Relaxed structures from a DFT study of interstitial Ti in In3AlAs4 (P-43m)

They can include metastable forms and reference structures, such as a clean host or a free molecule. Learned potentials proposed many of the starting structures, and made any amorphous part.

A periodic cell (Al6As24In18Ti, charge +2, atomic moments summing to 1.6 μB), relaxed in r2SCAN+rVV10:
49
Lattice="-5.9727 -5.9727 5.9727 -5.9727 5.9727 5.9727 -5.9727 0 -11.9455" pbc="T T T"
Al -5.988 0.01 -11.866
As -7.415 -1.433 -10.489
In -8.943 -0.028 -8.932
As -7.348 1.419 -7.38
As -10.486 -1.419 -7.329
Al -11.922 0.057 -5.963
In -8.985 2.961 -5.984
In -8.971 -3.011 -5.905
Al -6.042 -0.095 -5.855
As -4.487 1.423 -4.564
As -7.44 -1.471 -4.452
As -10.51 1.45 -4.488
As -10.522 -4.544 -4.392
In -12.118 -2.797 -3.082
In -11.966 3.017 -2.959
In -5.931 2.951 -2.957
In -5.985 -3.003 -2.921
In -8.953 0.024 -2.945
In -2.951 -0.028 -2.945
Ti -10.441 -4.467 -1.454
As -7.54 -4.54 -1.408
As -10.494 -1.47 -1.404
As -16.49 -1.388 -1.376
As -4.558 -1.413 -1.402
As -13.38 1.446 -1.4
As -7.401 1.446 -1.395
As -10.498 4.583 -1.404
Al -11.913 0.03 -0.011
Al -5.926 0.061 0.029
In -8.942 3.01 0.056
In -8.806 -2.774 0.213
As -13.257 -1.537 1.334
As -10.525 1.451 1.455
As -4.511 1.46 1.498
As -7.386 4.541 1.472
As -7.285 -1.298 1.591
In -14.787 -0.212 2.842
In -5.955 3.015 3.033
In -5.931 -2.994 3.074
In -8.982 0.068 3.058
As -7.403 -4.528 4.596
As -10.553 -1.394 4.555
As -7.396 1.481 4.58
In -9.006 -2.979 5.968
Al -12.006 0.011 5.998
In -8.973 3.006 6
As -7.509 -1.305 7.334
As -10.561 1.462 7.399
In -9.017 0.064 8.993

A periodic cell (Al12As48In36Ti, charge +3, atomic moments summing to 0.8 μB), relaxed in r2SCAN+rVV10:
97
Lattice="5.9727 11.9455 5.9727 5.9727 5.9727 -11.9455 -5.9727 11.9455 -5.9727" pbc="T T T"
In 2.973 17.93 -14.729
As 4.529 13.374 -13.369
As 1.394 16.442 -13.331
As 4.585 19.369 -13.328
As 4.56 25.332 -13.349
Al 5.965 23.854 -11.951
Al 5.971 11.963 -11.932
In 2.996 14.915 -11.907
Al 0.001 17.917 -11.922
Al 5.981 17.894 -11.913
In 2.982 20.9 -11.909
As 4.536 10.512 -10.538
As 1.423 13.343 -10.501
As -1.471 16.502 -10.524
As 4.532 16.486 -10.501
As 1.419 19.341 -10.509
As 7.391 19.356 -10.522
As 4.539 22.462 -10.506
As 7.361 25.277 -10.487
In 0.013 8.952 -8.96
In 8.955 11.99 -8.953
In 5.97 14.932 -8.953
In 0.064 15.015 -9.033
In 2.981 17.919 -8.955
In 8.925 17.917 -8.964
In 5.961 20.893 -8.957
In 2.981 23.895 -8.963
In 5.953 26.869 -8.958
In 5.91 9.042 -8.881
In 3.013 11.95 -8.944
In 8.963 23.868 -8.945
As 4.556 7.373 -7.41
As 1.457 10.495 -7.413
As 7.442 10.526 -7.393
As -1.422 13.354 -7.389
As 4.565 13.362 -7.398
As 1.432 16.481 -7.375
As 7.393 16.493 -7.404
As 4.545 19.334 -7.399
As 10.494 19.359 -7.419
As 1.431 22.462 -7.414
As 7.396 22.454 -7.406
As 4.545 25.313 -7.4
In 3.02 8.952 -5.969
Al 0.131 11.941 -5.966
Al 5.981 11.938 -5.966
Ti -2.999 11.975 -5.985
In 3.015 14.918 -5.98
In 8.932 14.928 -5.981
In -2.993 15.115 -5.979
Al 0 17.93 -5.977
Al 5.963 17.905 -5.973
Al 11.821 17.92 -5.982
In 2.979 20.892 -6.009
In 8.935 20.899 -5.969
Al 5.98 23.887 -5.99
As 1.421 7.413 -4.569
As 7.387 19.344 -4.555
As 4.569 22.43 -4.576
As -1.47 10.521 -4.55
As 4.554 10.514 -4.549
As -4.536 13.356 -4.538
As 1.451 13.385 -4.526
As 7.401 13.372 -4.549
As -1.403 16.522 -4.506
As 4.544 16.481 -4.545
As 10.494 16.477 -4.536
As 1.444 19.349 -4.55
In 2.986 23.91 -3.177
In -0.074 20.856 -3.062
In 2.989 6.019 -2.987
In 5.972 8.957 -2.985
In 3.017 11.939 -2.983
In 0.014 14.927 -2.977
In 5.972 14.919 -2.995
In 2.984 17.895 -3
In 8.938 17.928 -2.994
In 0.062 8.925 -2.926
As 1.391 4.583 -1.47
As 4.586 19.303 -1.456
As 4.549 7.41 -1.42
As 1.442 10.542 -1.426
As 4.551 13.378 -1.429
As 1.437 16.487 -1.432
As 7.402 16.486 -1.447
As 1.463 22.454 -1.419
In 2.985 8.956 -0.002
Al 5.963 11.925 -0.029
In 2.987 14.919 -0.002
In 8.963 14.934 -0.035
Al 5.988 17.883 0.008
In 2.988 20.706 0.001
As 1.423 7.417 1.425
As 4.526 10.545 1.424
As 7.357 13.407 1.382
As 4.533 16.492 1.426
In 5.951 14.932 2.978

A periodic cell (Al12As48In36Ti, charge +4), relaxed in r2SCAN+rVV10:
97
Lattice="5.9727 11.9455 5.9727 5.9727 5.9727 -11.9455 -5.9727 11.9455 -5.9727" pbc="T T T"
In 2.986 17.9 -14.705
As 4.493 13.342 -13.357
As 1.38 16.426 -13.33
As 4.588 19.365 -13.328
As 4.554 25.326 -13.339
Al 5.973 11.956 -11.927
In 2.988 14.915 -11.897
Al -0.001 17.914 -11.919
Al 5.978 17.885 -11.911
In 2.988 20.886 -11.897
As 4.546 10.488 -10.547
As 1.425 13.32 -10.498
As -1.479 16.49 -10.527
As 4.542 16.469 -10.501
As 1.426 19.321 -10.504
As 4.549 22.447 -10.507
As 7.356 25.257 -10.483
In 8.96 11.978 -8.953
In 5.973 14.919 -8.953
In 0.081 15.02 -9.05
In 2.983 17.896 -8.957
In 8.922 17.899 -8.954
In 0.01 20.89 -8.96
In 5.964 20.873 -8.964
In 8.957 23.832 -8.958
In 2.986 23.875 -8.969
In 5.947 26.853 -8.962
In 5.907 9.05 -8.857
In 3.024 11.932 -8.945
As 4.55 7.356 -7.417
As 1.456 10.477 -7.42
As 7.458 10.517 -7.381
As -1.476 13.332 -7.371
As 4.569 13.349 -7.401
As 1.432 16.463 -7.367
As 7.385 16.478 -7.399
As 4.54 19.318 -7.409
As 10.492 19.346 -7.417
As 1.432 22.45 -7.416
As 7.393 22.432 -7.406
As 4.541 25.297 -7.407
In 3.028 8.953 -5.97
Ti -2.985 11.931 -5.971
Al 0.145 11.923 -5.97
Al 5.987 11.932 -5.966
In 3.023 14.903 -5.982
In 8.921 14.924 -5.978
In -2.985 15.146 -5.971
Al 0.006 17.926 -5.985
Al 5.958 17.897 -5.976
Al 11.806 17.9 -5.975
In 2.986 20.888 -6.023
In 8.929 20.882 -5.969
Al 5.981 23.879 -6.002
As 1.425 7.401 -4.581
As -1.478 10.526 -4.57
As -4.493 13.332 -4.57
As 1.477 19.323 -4.561
As 7.387 19.325 -4.553
As 4.585 22.409 -4.587
As 4.57 10.497 -4.55
As 1.456 13.37 -4.532
As 7.407 13.355 -4.543
As -1.381 16.519 -4.499
As 4.552 16.462 -4.55
As 10.491 16.46 -4.53
In 2.985 23.88 -3.211
In -0.088 20.791 -3.1
In 2.991 6.007 -2.982
In 3.022 11.919 -3
In 0.023 14.911 -2.982
In 5.971 14.903 -2.996
In 2.985 17.858 -3
In 8.928 17.911 -2.995
In 5.988 20.882 -2.993
In 0.087 8.845 -2.875
As 1.382 4.574 -1.472
As 4.586 19.284 -1.469
As 4.55 7.403 -1.425
As 1.438 10.533 -1.432
As 4.543 13.358 -1.437
As 1.436 16.463 -1.427
As 7.396 16.47 -1.443
As 1.48 22.476 -1.404
In 2.989 8.945 0
Al 5.966 11.914 -0.04
In 2.986 14.897 -0.006
In 8.96 14.92 -0.044
Al -0.008 17.863 -0.014
Al 5.981 17.866 0.006
In 2.986 20.666 -0.003
As 1.43 7.404 1.43
As 4.537 10.538 1.431
As 1.429 13.359 1.427
As 7.354 13.397 1.379
As 4.537 16.463 1.419
In 5.949 14.915 2.978

A periodic cell (Al12As48In36Ti, charge +2, atomic moments summing to 1.5 μB), relaxed in r2SCAN+rVV10:
97
Lattice="5.9727 11.9455 5.9727 5.9727 5.9727 -11.9455 -5.9727 11.9455 -5.9727" pbc="T T T"
In 2.99 17.909 -14.766
As 4.529 13.37 -13.38
As 4.552 25.337 -13.359
As 1.392 16.455 -13.338
As 4.573 19.373 -13.335
Al 5.961 23.867 -11.953
Al 5.969 11.963 -11.938
In 3.001 14.927 -11.929
Al -0.006 17.931 -11.935
Al 5.979 17.907 -11.922
In 2.978 20.908 -11.919
As 4.527 10.525 -10.542
As 1.44 13.343 -10.528
As 7.397 13.382 -10.514
As -1.464 16.508 -10.537
As 4.543 16.488 -10.508
As 1.423 19.341 -10.51
As 4.541 22.463 -10.512
As 7.364 25.282 -10.49
In 0.072 15.007 -9.062
In 0.001 8.959 -8.959
In 5.97 14.933 -8.953
In 2.987 17.921 -8.957
In 8.94 17.917 -8.951
In 5.968 20.897 -8.967
In 2.98 23.891 -8.965
In 8.956 23.866 -8.955
In 5.952 26.872 -8.96
In 5.916 9.019 -8.927
In 2.995 11.946 -8.943
In 8.955 11.976 -8.949
As 4.544 7.389 -7.413
As 1.432 10.503 -7.404
As 7.42 10.518 -7.401
As -1.372 13.425 -7.426
As 4.552 13.368 -7.399
As 1.431 16.481 -7.395
As 7.393 16.491 -7.398
As 4.547 19.343 -7.406
As 10.494 19.364 -7.402
As 1.427 22.464 -7.408
As 7.387 22.457 -7.405
As 4.535 25.316 -7.404
In 3.01 8.967 -5.976
Ti -2.986 11.94 -5.994
Al 5.976 11.94 -5.973
Al 0.065 11.954 -5.979
In 2.994 14.918 -5.977
In 8.941 14.936 -5.974
In -2.953 15.083 -5.996
Al 0.004 17.924 -5.99
Al 5.963 17.913 -5.975
Al 11.839 17.892 -5.988
In 2.987 20.905 -6.004
In 8.928 20.905 -5.97
Al 5.967 23.89 -5.991
As 1.438 7.396 -4.579
As 7.402 13.367 -4.55
As 4.545 16.478 -4.553
As 1.464 19.323 -4.574
As 4.558 22.443 -4.564
As -1.43 10.489 -4.509
As 4.553 10.518 -4.544
As -4.527 13.378 -4.534
As 1.434 13.375 -4.532
As -1.398 16.528 -4.511
As 10.487 16.485 -4.52
As 7.385 19.344 -4.544
In -0.038 20.833 -3.077
In 3.003 23.912 -3.095
In 2.987 5.996 -2.984
In 5.974 8.96 -2.986
In 3.004 11.946 -2.988
In 0.012 14.93 -2.982
In 5.97 14.921 -2.999
In 2.984 17.885 -2.997
In 8.929 17.925 -2.98
In 0.084 8.898 -2.934
As 1.398 4.568 -1.452
As 4.559 19.316 -1.454
As 4.544 7.409 -1.427
As 1.44 10.534 -1.422
As 4.548 13.375 -1.43
As 1.43 16.483 -1.424
As 7.385 16.483 -1.435
As 1.376 22.439 -1.429
In 2.988 8.959 0.007
Al 5.969 11.936 -0.017
In 2.986 14.92 -0.004
In 8.95 14.932 -0.025
Al 5.967 17.893 0.002
In 2.985 20.757 0.015
As 4.539 10.537 1.431
As 1.431 13.373 1.429
As 7.378 13.39 1.408
As 4.536 16.481 1.426
In 5.958 14.926 2.983

A periodic cell (Al12As48In36Ti, charge +1, atomic moments summing to 2.2 μB), relaxed in r2SCAN+rVV10:
97
Lattice="5.9727 11.9455 5.9727 5.9727 5.9727 -11.9455 -5.9727 11.9455 -5.9727" pbc="T T T"
In 2.977 17.916 -14.908
As 4.532 13.356 -13.368
As 1.424 16.464 -13.369
Al 0.02 17.938 -11.98
Al 0.001 11.932 -11.934
In 2.983 14.915 -11.925
In 2.994 20.896 -11.948
As 4.642 10.407 -10.622
As -1.527 16.572 -10.618
As 1.42 13.356 -10.472
As 4.556 16.479 -10.532
As 1.439 19.33 -10.519
As 4.548 22.452 -10.523
As 7.393 25.3 -10.522
In 3.128 11.787 -9.109
In -0.151 15.061 -9.103
In 6.025 8.917 -8.952
In 5.954 14.914 -8.963
In 2.99 17.881 -8.968
In 0.012 20.887 -8.961
In 5.97 20.893 -8.968
In 2.99 23.878 -8.97
In 5.97 26.866 -8.971
Ti 1.498 13.433 -7.472
As 4.54 7.405 -7.418
As 1.428 10.539 -7.406
As 7.405 10.515 -7.404
As -1.396 13.354 -7.407
As 4.497 13.355 -7.403
As 1.428 16.427 -7.406
As 7.398 16.469 -7.411
As 4.538 19.329 -7.415
As 1.433 22.452 -7.41
As 7.395 22.461 -7.407
As 4.556 25.303 -7.407
In 2.997 8.97 -5.977
Al 5.96 11.933 -5.981
In -2.964 14.925 -5.98
In 8.964 14.919 -5.986
Al 0.006 17.881 -5.982
Al 6.006 17.938 -6.001
In 2.984 20.887 -5.988
In 8.943 20.86 -6.031
Al -0.073 11.856 -5.899
In 3.132 15.061 -5.83
As 1.417 7.418 -4.562
As -4.52 13.348 -4.568
As 1.431 13.357 -4.58
As 7.403 13.359 -4.563
As 10.522 16.477 -4.559
As 1.425 19.329 -4.565
As 4.54 22.447 -4.561
As -1.478 10.462 -4.498
As 4.56 10.502 -4.547
As -1.429 16.485 -4.547
As 7.412 19.35 -4.543
As 4.638 16.577 -4.45
In 2.956 6.011 -2.978
In 0.003 8.941 -2.962
In 3 11.932 -3.007
In 0.004 14.927 -3.008
In 6.009 14.891 -2.962
In -2.982 17.917 -2.99
In 8.971 17.906 -3.005
In 2.964 17.955 -2.952
In 0.004 20.893 -3.002
In 5.971 20.915 -3.001
In 2.999 23.877 -3.002
As 1.442 4.521 -1.449
As 4.559 7.384 -1.429
As 1.439 10.516 -1.439
As -1.416 13.372 -1.438
As 4.543 13.358 -1.43
As 1.429 16.475 -1.434
As 7.405 16.495 -1.438
As -1.418 19.338 -1.437
As 4.56 19.361 -1.423
As 1.434 22.457 -1.444
Al 0.039 5.977 -0.037
In 2.994 8.95 -0.009
Al 0.01 11.941 -0.01
Al 5.976 11.925 -0.008
In 2.99 14.922 -0.006
In 8.927 14.89 -0.043
Al -0.002 17.901 -0.007
Al 5.973 17.911 -0.002
In 2.963 20.884 -0.011
Al 0.004 23.874 -0.012
As 1.43 7.396 1.425
As 4.55 10.501 1.416
As 1.431 13.367 1.422
As 7.398 13.357 1.425
As 4.546 16.483 1.418
In 2.981 11.919 2.964
In 5.967 14.92 2.97
In 2.986 17.906 2.975
As 4.549 13.341 4.516

A periodic cell (Al12As48In36Ti, charge +3, atomic moments summing to 0.8 μB), relaxed in r2SCAN+rVV10:
97
Lattice="5.9727 11.9455 5.9727 5.9727 5.9727 -11.9455 -5.9727 11.9455 -5.9727" pbc="T T T"
In 3.007 17.877 -14.749
As 4.516 13.364 -13.363
As 1.386 16.447 -13.337
As 4.555 25.336 -13.347
Al 5.975 11.97 -11.93
In 2.99 14.924 -11.912
Al 0 17.934 -11.929
Al 5.974 17.905 -11.922
In 2.985 20.898 -11.912
As 4.539 10.513 -10.544
As 1.425 13.344 -10.51
As 7.401 13.39 -10.515
As -1.468 16.509 -10.53
As 4.539 16.485 -10.509
As 1.425 19.341 -10.507
As 4.545 22.46 -10.511
As 7.361 25.279 -10.484
In 0.01 8.953 -8.958
In 5.967 14.933 -8.955
In 0.061 15.014 -9.04
In 2.985 17.913 -8.958
In 8.924 17.909 -8.954
In 0.006 20.906 -8.959
In 5.968 20.892 -8.964
In 2.983 23.886 -8.966
In 8.96 23.859 -8.951
In 5.945 26.87 -8.961
In 5.91 9.066 -8.868
In 3.006 11.946 -8.948
As 4.55 7.382 -7.415
As 1.451 10.497 -7.415
As 7.448 10.539 -7.383
As -1.41 13.361 -7.381
As 4.557 13.366 -7.403
As 1.431 16.481 -7.382
As 7.384 16.489 -7.399
As 4.545 19.335 -7.408
As 10.481 19.362 -7.415
As 1.431 22.462 -7.408
As 7.39 22.456 -7.405
As 4.534 25.315 -7.403
In 3.017 8.965 -5.972
Ti -3.054 11.946 -5.961
Al 0.109 11.944 -5.973
Al 5.978 11.951 -5.968
In 3.008 14.919 -5.977
In 8.924 14.931 -5.98
In -2.967 15.111 -5.995
Al 0.004 17.934 -5.989
Al 5.96 17.914 -5.975
Al 11.806 17.922 -5.97
In 2.988 20.899 -6.011
In 8.925 20.902 -5.966
Al 5.974 23.896 -5.996
As 1.428 7.41 -4.575
As 1.465 19.333 -4.562
As 4.573 22.431 -4.576
As -1.414 10.519 -4.546
As 4.562 10.513 -4.549
As -4.537 13.371 -4.537
As 1.456 13.378 -4.53
As 7.402 13.368 -4.542
As -1.392 16.525 -4.509
As 4.547 16.482 -4.549
As 10.481 16.475 -4.532
As 7.385 19.343 -4.548
In 3.007 23.922 -3.161
In -0.072 20.819 -3.086
In 2.988 6.013 -2.982
In 3.02 11.939 -2.99
In 0.02 14.922 -2.986
In 5.971 14.925 -2.996
In 2.982 17.878 -2.992
In 8.931 17.927 -2.989
In 0.08 8.887 -2.902
As 1.391 4.581 -1.463
As 4.569 19.309 -1.456
As 4.546 7.417 -1.424
As 1.441 10.543 -1.427
As -1.397 13.397 -1.396
As 4.552 13.374 -1.429
As 1.432 16.476 -1.425
As 7.392 16.49 -1.439
As 1.443 22.465 -1.42
In 2.987 8.963 0.004
Al 5.972 11.935 -0.026
In 2.985 14.911 -0.002
In 8.954 14.94 -0.032
Al -0.006 17.886 -0.011
Al 5.974 17.893 0.005
In 3.008 20.723 0.04
As 4.537 10.547 1.433
As 1.425 13.371 1.426
As 7.363 13.408 1.396
As 4.533 16.484 1.422
In 2.99 6.012 2.989
In 5.947 14.934 2.983

A periodic cell (Al12As48In36Ti, charge +2, atomic moments summing to 1.6 μB), relaxed in r2SCAN+rVV10:
97
Lattice="5.9727 11.9455 5.9727 5.9727 5.9727 -11.9455 -5.9727 11.9455 -5.9727" pbc="T T T"
As 1.413 19.33 -16.494
In 2.984 23.892 -14.891
As 1.423 16.505 -13.368
As 4.527 19.327 -13.348
Al 0.041 11.97 -11.962
In 2.962 14.872 -12.021
Al 0.003 17.906 -11.906
In 2.988 20.899 -11.912
As 4.685 16.334 -10.656
As 4.543 10.507 -10.518
As 1.438 13.391 -10.506
As -1.444 16.481 -10.521
As 7.389 19.354 -10.508
As 4.552 22.468 -10.528
As 7.396 25.328 -10.509
As 1.442 19.33 -10.411
In 3.165 17.689 -9.163
In 5.968 8.944 -8.963
In 3 11.942 -8.968
In -0.013 14.946 -8.968
In 8.961 17.936 -8.952
In 5.933 20.896 -8.957
In 3.005 23.887 -8.974
In 5.961 26.88 -8.953
In 0.047 8.909 -8.912
In -3.009 12.005 -8.907
In 6.05 14.871 -8.938
Ti 1.53 19.389 -7.472
As 4.563 7.385 -7.39
As 1.438 10.532 -7.404
As 7.4 10.49 -7.394
As -1.4 13.397 -7.375
As 4.542 13.384 -7.407
As 1.455 16.542 -7.418
As 7.396 16.506 -7.406
As 4.415 19.327 -7.415
As 1.444 22.407 -7.41
As 7.389 22.437 -7.406
As 4.544 25.309 -7.395
In 2.951 8.912 -6.014
In -2.984 8.952 -5.963
Al 0.001 11.931 -5.96
Al 6 11.967 -6.003
In -3.016 14.908 -5.975
In 3.002 14.94 -5.956
In 8.962 14.938 -5.971
Al 5.933 17.908 -5.979
In 8.966 20.893 -5.979
Al -0.084 17.821 -5.871
In 3.12 21.09 -5.786
As 4.439 10.608 -4.65
As 1.409 13.399 -4.556
As 1.442 19.341 -4.582
As 7.388 19.338 -4.572
As 1.42 7.393 -4.543
As -1.433 10.517 -4.538
As 7.405 13.369 -4.545
As -1.479 16.426 -4.481
As 4.553 16.478 -4.531
As 10.513 16.488 -4.544
As 4.659 22.567 -4.414
In 5.803 9.119 -3.106
In 2.983 5.956 -2.999
In -0.012 8.945 -2.991
In -2.991 11.945 -2.99
In 2.961 12 -2.972
In 5.988 14.92 -2.974
In 3.006 17.895 -2.979
In 8.96 17.915 -2.994
In -0.007 20.913 -2.996
In 0.003 14.907 -2.937
As -1.422 7.358 -1.453
As 1.452 10.498 -1.457
As 1.435 4.54 -1.438
As 4.591 7.384 -1.425
As 4.564 13.36 -1.417
As 1.435 16.493 -1.426
As 7.407 16.493 -1.435
As 4.542 19.334 -1.413
As -1.414 19.356 -1.43
As 1.436 22.449 -1.434
Al 0 5.947 -0.003
In 3.004 8.964 0.012
Al 5.976 11.91 0.006
Al 0.056 11.954 -0.04
In 2.994 14.924 0.005
In 8.952 14.922 -0.014
Al 0.014 17.926 0.001
Al 5.974 17.893 0.005
Al -0.002 23.869 -0.003
As 1.461 7.363 1.405
As 4.535 10.523 1.438
As 7.398 13.363 1.409
As 4.542 16.476 1.427
In 5.973 14.92 2.977
In 2.97 17.891 2.969
As 4.56 13.369 4.547

A periodic cell (Al6As24In18Ti, charge +2, atomic moments summing to 1.5 μB), relaxed in r2SCAN+rVV10:
49
Lattice="-5.9727 -5.9727 5.9727 -5.9727 5.9727 5.9727 -5.9727 0 -11.9455" pbc="T T T"
As -7.43 -1.462 -10.452
Ti -8.942 -2.962 -8.95
In -8.971 0.176 -8.92
As -10.492 -1.416 -7.389
As -7.36 1.469 -7.367
As -10.531 4.521 -7.352
Al -11.93 -5.957 -5.959
Al -5.96 0.003 -5.956
Al -11.968 0.02 -5.927
In -8.917 3.011 -5.941
In -8.969 -2.979 -5.825
As -10.455 1.408 -4.556
As -10.526 -4.564 -4.485
As -13.355 -1.465 -4.545
As -7.376 -1.411 -4.513
As -4.557 1.457 -4.533
In -11.912 -2.956 -2.95
In -5.957 -2.976 -2.971
In -14.932 -0.132 -2.972
In -3 0.029 -3.003
In -11.756 2.969 -2.953
In -8.917 0.013 -2.947
As -13.38 1.464 -1.453
As -10.515 -1.376 -1.414
As -4.542 -1.394 -1.44
As -7.366 1.447 -1.41
As -10.46 4.574 -1.391
In -8.988 -2.964 0.013
Al -5.963 0.001 0.02
In -8.909 2.997 0.018
Al -11.92 0.021 0.051
As -7.419 -1.412 1.429
As -10.499 1.477 1.434
As -4.559 1.468 1.425
As -13.36 -1.399 1.455
As -7.395 4.578 1.459
In -11.933 -2.955 3.01
In -6.096 -2.962 3.03
In -14.884 0.02 3.025
In -8.98 0.009 2.975
In -5.975 3.014 2.986
As -7.367 1.405 4.51
As -7.43 -4.562 4.582
As -10.52 -1.376 4.569
As -13.37 1.486 4.571
In -8.957 2.968 5.821
In -8.98 -2.963 5.962
Al -11.981 0.026 5.981
As -10.474 1.469 7.434

A periodic cell (Al6As24In18Ti, charge +1, atomic moments summing to 2.1 μB), relaxed in r2SCAN+rVV10:
49
Lattice="-5.9727 -5.9727 5.9727 -5.9727 5.9727 5.9727 -5.9727 0 -11.9455" pbc="T T T"
As -7.446 1.434 -7.37
In -8.854 -2.967 -5.96
Al -5.998 0.022 -5.955
In -8.946 3.029 -5.937
As -10.517 -4.529 -4.556
As -7.4 -1.387 -4.496
As -10.509 1.469 -4.547
As -4.602 1.494 -4.546
As -13.393 -1.261 -4.403
In -5.991 -2.975 -2.961
In -9.002 0.022 -2.981
In -3.136 -0.024 -3.026
In -11.951 2.993 -2.988
In -6.03 3.02 -2.961
In -11.986 -2.965 -2.885
As -10.529 -1.397 -1.402
As -4.591 -1.421 -1.381
As -13.373 1.427 -1.449
As -7.453 1.456 -1.428
As -10.561 4.558 -1.413
In -8.983 -2.946 0.023
Al -11.964 0.029 0.02
Al -6.024 0.042 -0.004
In -8.989 3.011 0.012
As -7.459 -1.36 1.435
As -10.546 1.463 1.443
As -7.456 4.58 1.447
As -13.401 -1.366 1.455
As -1.469 -1.427 1.465
As -4.605 1.452 1.451
In -6.011 -2.952 2.87
In -9.029 0.018 3.013
In -3.006 0.049 2.972
In -6.047 3.008 2.991
In -14.942 0.022 3.057
As -7.434 -4.6 4.464
As -7.45 1.441 4.538
As -10.583 -1.398 4.571
As -4.566 -1.439 4.563
As -13.403 1.481 4.579
As -4.594 4.504 4.576
Ti -6.21 -2.986 6.002
In -9.056 -2.92 6.034
Al -12.006 0.029 5.993
Al -6.011 0.087 5.995
In -8.963 3.007 5.978
Al -6.01 5.922 5.991
As -10.536 1.451 7.379
In -9.108 0.066 9.057

A periodic cell (Al6As24In18Ti, charge +4), relaxed in HSE06:
49
Lattice="-5.9727 -5.9727 5.9727 -5.9727 5.9727 5.9727 -5.9727 0 -11.9455" pbc="T T T"
As -7.382 1.386 -7.442
In -8.974 -2.769 -5.961
In -8.971 2.801 -5.963
Al -5.985 0.027 -5.929
As -10.478 -4.571 -4.558
As -4.545 1.463 -4.555
As -7.377 -1.4 -4.488
As -10.555 1.384 -4.482
In -11.889 3.098 -3.067
In -3.036 0.006 -2.972
In -12.018 -2.875 -2.888
In -8.929 0.021 -2.949
In -5.882 2.917 -2.88
As -16.449 -1.383 -1.38
As -10.46 -1.431 -1.415
As -4.575 -1.412 -1.432
As -13.433 1.406 -1.389
As -7.423 1.454 -1.401
As -10.565 4.501 -1.34
In -8.927 -2.972 0.049
Ti -14.939 0.019 0.01
Al -11.81 0.017 0.017
Al -5.984 0.006 0.009
Al -0.155 0.017 0.005
In -8.936 2.981 0.056
As -13.439 -1.384 1.406
As -7.39 -1.413 1.449
As -1.505 -1.434 1.438
As -4.539 1.449 1.417
As -10.496 1.448 1.476
As -7.421 4.593 1.457
In -6.076 2.915 2.894
In -5.997 -2.987 2.984
In -8.923 0.006 2.993
In -3.035 0.021 2.971
In -11.937 2.985 3.003
In -14.95 -0.008 3.21
As -7.436 -4.523 4.515
As -10.513 -1.378 4.535
As -4.592 -1.396 4.509
As -13.352 1.464 4.581
As -7.414 1.467 4.574
In -9 -2.993 5.933
In -9.01 3.004 5.938
Al -11.954 -0.008 5.983
Al -5.985 0.027 5.952
As -7.379 -1.472 7.336
As -10.553 1.464 7.383
In -8.961 -0.007 8.761

A periodic cell (Al6As24In18Ti, charge +3, net moment 1 μB), relaxed in HSE06:
49
Lattice="-5.9727 -5.9727 5.9727 -5.9727 5.9727 5.9727 -5.9727 0 -11.9455" pbc="T T T"
As -7.385 1.395 -7.431
In -8.97 -2.802 -5.966
In -8.97 2.829 -5.958
Al -5.982 0.021 -5.937
As -4.547 1.456 -4.551
As -10.521 -4.538 -4.532
As -7.379 -1.401 -4.497
As -10.554 1.39 -4.491
In -11.911 3.082 -3.055
In -8.936 0.017 -2.953
In -3.028 0.007 -2.975
In -11.996 -2.892 -2.901
In -5.902 2.934 -2.9
As -16.491 -1.415 -1.413
As -10.473 -1.419 -1.409
As -4.568 -1.412 -1.427
As -13.381 1.441 -1.419
As -7.418 1.448 -1.403
As -10.557 4.51 -1.358
In -8.939 -2.973 0.036
Ti -14.94 0.016 0.008
Al -11.849 0.021 0.017
Al -5.985 0.003 0.008
Al -0.12 0.018 0.004
In -8.943 2.982 0.046
As -13.394 -1.418 1.438
As -7.399 -1.414 1.444
As -1.496 -1.42 1.433
As -4.542 1.442 1.417
As -10.499 1.444 1.468
As -7.418 4.584 1.452
In -6.052 2.93 2.914
In -6.002 -2.985 2.986
In -8.932 0.008 2.996
In -3.029 0.019 2.977
In -11.934 2.986 3.001
In -14.947 -0.005 3.173
As -7.434 -4.527 4.523
As -10.516 -1.386 4.544
As -4.591 -1.398 4.518
As -13.355 1.46 4.576
As -7.413 1.46 4.57
In -8.994 -2.992 5.943
In -8.999 3.003 5.95
Al -11.955 -0.005 5.984
Al -5.989 0.021 5.961
As -7.387 -1.463 7.355
As -10.552 1.461 7.388
In -8.961 0.005 8.798

A periodic cell (Al6As24In18Ti, charge +2, net moment 2 μB), relaxed in HSE06:
49
Lattice="-5.9727 -5.9727 5.9727 -5.9727 5.9727 5.9727 -5.9727 0 -11.9455" pbc="T T T"
As -7.406 -1.431 -10.483
In -8.954 0.005 -8.946
As -7.366 1.399 -7.4
In -8.91 -2.836 -5.96
Al -11.925 0.011 -5.964
Al -5.945 0.017 -5.924
In -8.917 2.876 -5.933
As -13.333 -1.453 -4.552
As -10.474 -4.52 -4.501
As -7.344 -1.407 -4.48
As -10.491 1.391 -4.5
As -4.494 1.435 -4.526
In -2.97 -0.008 -2.956
In -11.85 3.047 -3.034
In -11.961 -2.935 -2.905
In -8.912 0.004 -2.939
In -5.855 2.925 -2.887
As -10.46 -1.433 -1.398
As -4.523 -1.424 -1.41
As -7.382 1.439 -1.39
As -13.31 1.477 -1.432
As -10.508 4.523 -1.36
Ti -14.906 -0.003 0.016
Al -11.85 0.01 0.03
Al -5.946 -0.006 0.024
Al -0.071 -0.002 0.007
In -8.914 -2.97 0.052
In -8.92 2.981 0.05
As -4.497 1.426 1.429
As -13.318 -1.454 1.5
As -7.365 -1.421 1.466
As -10.473 1.436 1.476
As -7.38 4.56 1.462
In -5.987 2.929 2.933
In -5.952 -2.99 3.004
In -8.908 0.006 3.011
In -11.901 2.979 3.02
In -14.879 -0.021 3.16
As -7.396 -4.522 4.547
As -4.542 -1.41 4.542
As -10.476 -1.395 4.569
As -13.327 1.462 4.598
As -7.373 1.452 4.574
As -4.556 4.532 4.553
In -8.947 -2.983 5.975
Al -11.918 -0.001 6.006
In -8.945 2.998 5.975
As -10.497 1.453 7.412
In -8.911 0.017 8.865
